Relaxed structures: R-3m PdCoO2(0001) on Pmmn Cu3Sn(100)

4 cells of PdCoO2(0001) on 1 of Cu3Sn(100), with [10-10] along [001]; the film is strained by −2.5% and −3.1% in the plane and +1.4% along its normal. The learned potential PET-MAD placed the film on the substrate, for up to three pairs of terminations. DFT then relaxed up to 6 Å on each side of the interface, with the rest of the substrate held and the rest of the film rigid, and the same atoms of each slab alone.

The interface (8 Co, 18 Cu, 16 O, 8 Pd and 6 Sn atoms), relaxed in r2SCAN+rVV10:
56
Lattice="4.7566 0 0 0 5.4595 0 0 0 36" pbc="T T F"
Sn 3.991 2.734 6.529
Cu 3.821 0.003 6.867
Cu 1.628 1.413 6.865
Cu 1.627 4.05 6.866
Sn 0.779 0.002 8.929
Cu 3.153 1.422 8.92
Cu 0.868 2.732 8.935
Cu 3.155 4.039 8.919
Cu 3.798 0 11.035
Cu 1.64 1.387 11.051
Sn 4.007 2.73 11.091
Cu 1.639 4.073 11.051
Sn 0.733 0 13.177
Cu 3.109 1.327 13.196
Cu 0.969 2.729 13.2
Cu 3.109 4.131 13.196
Cu 1.634 1.359 15.336
Sn 3.989 2.728 15.308
Cu 1.634 4.098 15.336
Cu 3.838 5.458 15.356
Cu 3.143 1.419 17.479
Cu 0.842 2.727 17.474
Cu 3.143 4.036 17.479
Sn 0.772 5.457 17.487
Pd 4.731 1.375 19.591
Pd 2.354 2.726 19.586
Pd 4.731 4.077 19.591
Pd 2.372 5.456 19.589
O 4.733 1.363 21.718
O 2.357 2.725 21.717
O 4.733 4.087 21.717
O 2.362 5.455 21.72
Co 3.153 1.36 22.707
Co 0.775 2.725 22.706
Co 3.153 4.09 22.707
Co 0.774 5.455 22.703
O 1.57 1.359 23.703
O 3.949 2.725 23.705
O 1.57 4.092 23.703
O 3.95 5.455 23.703
Pd 1.569 1.361 25.698
Pd 3.948 2.726 25.698
Pd 1.569 4.091 25.698
Pd 3.948 5.456 25.698
O 1.568 1.364 27.661
O 3.946 2.729 27.661
O 1.568 4.094 27.661
O 3.946 5.458 27.661
Co 2.364 0 28.683
Co 4.742 1.364 28.683
Co 2.364 2.729 28.683
Co 4.742 4.094 28.683
O 0.781 0 29.583
O 3.159 1.365 29.583
O 0.781 2.73 29.583
O 3.159 4.095 29.583

The strained slab of R-3m PdCoO2(0001) alone (8 Co, 16 O and 8 Pd atoms), relaxed in r2SCAN+rVV10:
32
Lattice="4.7566 0 0 0 5.4595 0 0 0 23.04" pbc="T T F"
Pd 4.738 1.36 6.532
Pd 2.36 2.725 6.532
Pd 4.738 4.09 6.532
Pd 2.36 5.454 6.532
O 4.738 1.356 8.607
O 2.359 2.721 8.607
O 4.738 4.086 8.607
O 2.359 5.45 8.607
Co 3.155 1.356 9.597
Co 0.776 2.721 9.597
Co 3.155 4.085 9.597
Co 0.776 5.45 9.597
O 1.572 1.356 10.596
O 3.95 2.721 10.596
O 1.572 4.086 10.596
O 3.95 5.45 10.596
Pd 1.571 1.357 12.601
Pd 3.949 2.722 12.601
Pd 1.571 4.087 12.601
Pd 3.949 5.452 12.601
O 1.569 1.359 14.564
O 3.948 2.724 14.564
O 1.569 4.089 14.564
O 3.948 5.454 14.564
Co 4.744 1.36 15.585
Co 2.365 2.725 15.585
Co 4.744 4.09 15.585
Co 2.365 5.455 15.585
O 3.161 1.361 16.486
O 0.782 2.726 16.486
O 3.161 4.091 16.486
O 0.782 5.455 16.486

The interface (8 Co, 18 Cu, 16 O, 8 Pd and 6 Sn atoms), relaxed in r2SCAN+rVV10:
56
Lattice="4.7566 0 0 0 5.4595 0 0 0 35.84" pbc="T T F"
Sn 3.991 2.734 6.508
Cu 3.821 0.003 6.846
Cu 1.628 1.413 6.844
Cu 1.627 4.05 6.845
Sn 0.779 0.002 8.909
Cu 3.153 1.422 8.899
Cu 0.868 2.732 8.915
Cu 3.155 4.039 8.898
Cu 3.798 0 11.015
Cu 1.64 1.387 11.031
Cu 1.639 4.073 11.03
Sn 4.007 2.73 11.07
Sn 0.742 0.001 13.181
Cu 3.11 1.345 13.157
Cu 0.945 2.73 13.152
Cu 3.11 4.115 13.157
Cu 3.707 0.001 15.266
Cu 1.657 1.446 15.278
Sn 4.024 2.73 15.289
Cu 1.657 4.014 15.278
Sn 0.739 0.001 17.307
Cu 3.137 1.369 17.402
Cu 0.881 2.731 17.405
Cu 3.137 4.092 17.402
O 0.789 0.001 19.402
O 3.167 1.365 19.361
O 0.799 2.731 19.362
O 3.167 4.096 19.361
Co 3.954 0.001 20.389
Co 1.592 1.374 20.388
Co 3.968 2.731 20.369
Co 1.592 4.087 20.388
O 2.382 0.001 21.376
O 0.003 1.369 21.371
O 2.39 2.731 21.369
O 0.003 4.092 21.371
Pd 2.384 0.001 23.372
Pd 0.003 1.367 23.369
Pd 2.382 2.73 23.369
Pd 0.003 4.094 23.369
O 2.38 0.001 25.364
O 0.002 1.365 25.364
O 2.38 2.73 25.364
O 0.002 4.095 25.364
Co 0.798 0 26.358
Co 3.176 1.365 26.358
Co 0.798 2.73 26.358
Co 3.176 4.095 26.358
O 3.971 0.001 27.329
O 1.593 1.366 27.329
O 3.971 2.731 27.329
O 1.593 4.096 27.329
Pd 3.957 0.014 29.42
Pd 1.579 1.379 29.42
Pd 3.957 2.744 29.42
Pd 1.579 4.109 29.42

The strained slab of R-3m PdCoO2(0001) alone (8 Co, 16 O and 8 Pd atoms), relaxed in r2SCAN+rVV10:
32
Lattice="4.7566 0 0 0 5.4595 0 0 0 23.04" pbc="T T F"
O 0.796 0.001 6.511
O 3.175 1.366 6.511
O 0.796 2.731 6.511
O 3.175 4.096 6.511
Co 3.97 0.001 7.424
Co 1.592 1.366 7.424
Co 3.97 2.731 7.424
Co 1.592 4.096 7.424
O 2.388 0.001 8.449
O 0.01 1.366 8.449
O 2.388 2.731 8.449
O 0.01 4.096 8.449
Pd 2.386 0 10.427
Pd 0.008 1.365 10.427
Pd 2.386 2.73 10.427
Pd 0.008 4.095 10.427
O 0.007 1.364 12.431
O 2.385 2.729 12.431
O 0.007 4.094 12.431
O 2.385 5.459 12.431
Co 3.181 1.363 13.425
Co 0.803 2.728 13.425
Co 3.181 4.093 13.425
Co 0.803 5.458 13.425
O 1.598 1.364 14.396
O 3.976 2.729 14.396
O 1.598 4.094 14.396
O 3.976 5.459 14.396
Pd 3.962 0.013 16.487
Pd 1.584 1.378 16.487
Pd 3.962 2.743 16.487
Pd 1.584 4.107 16.487
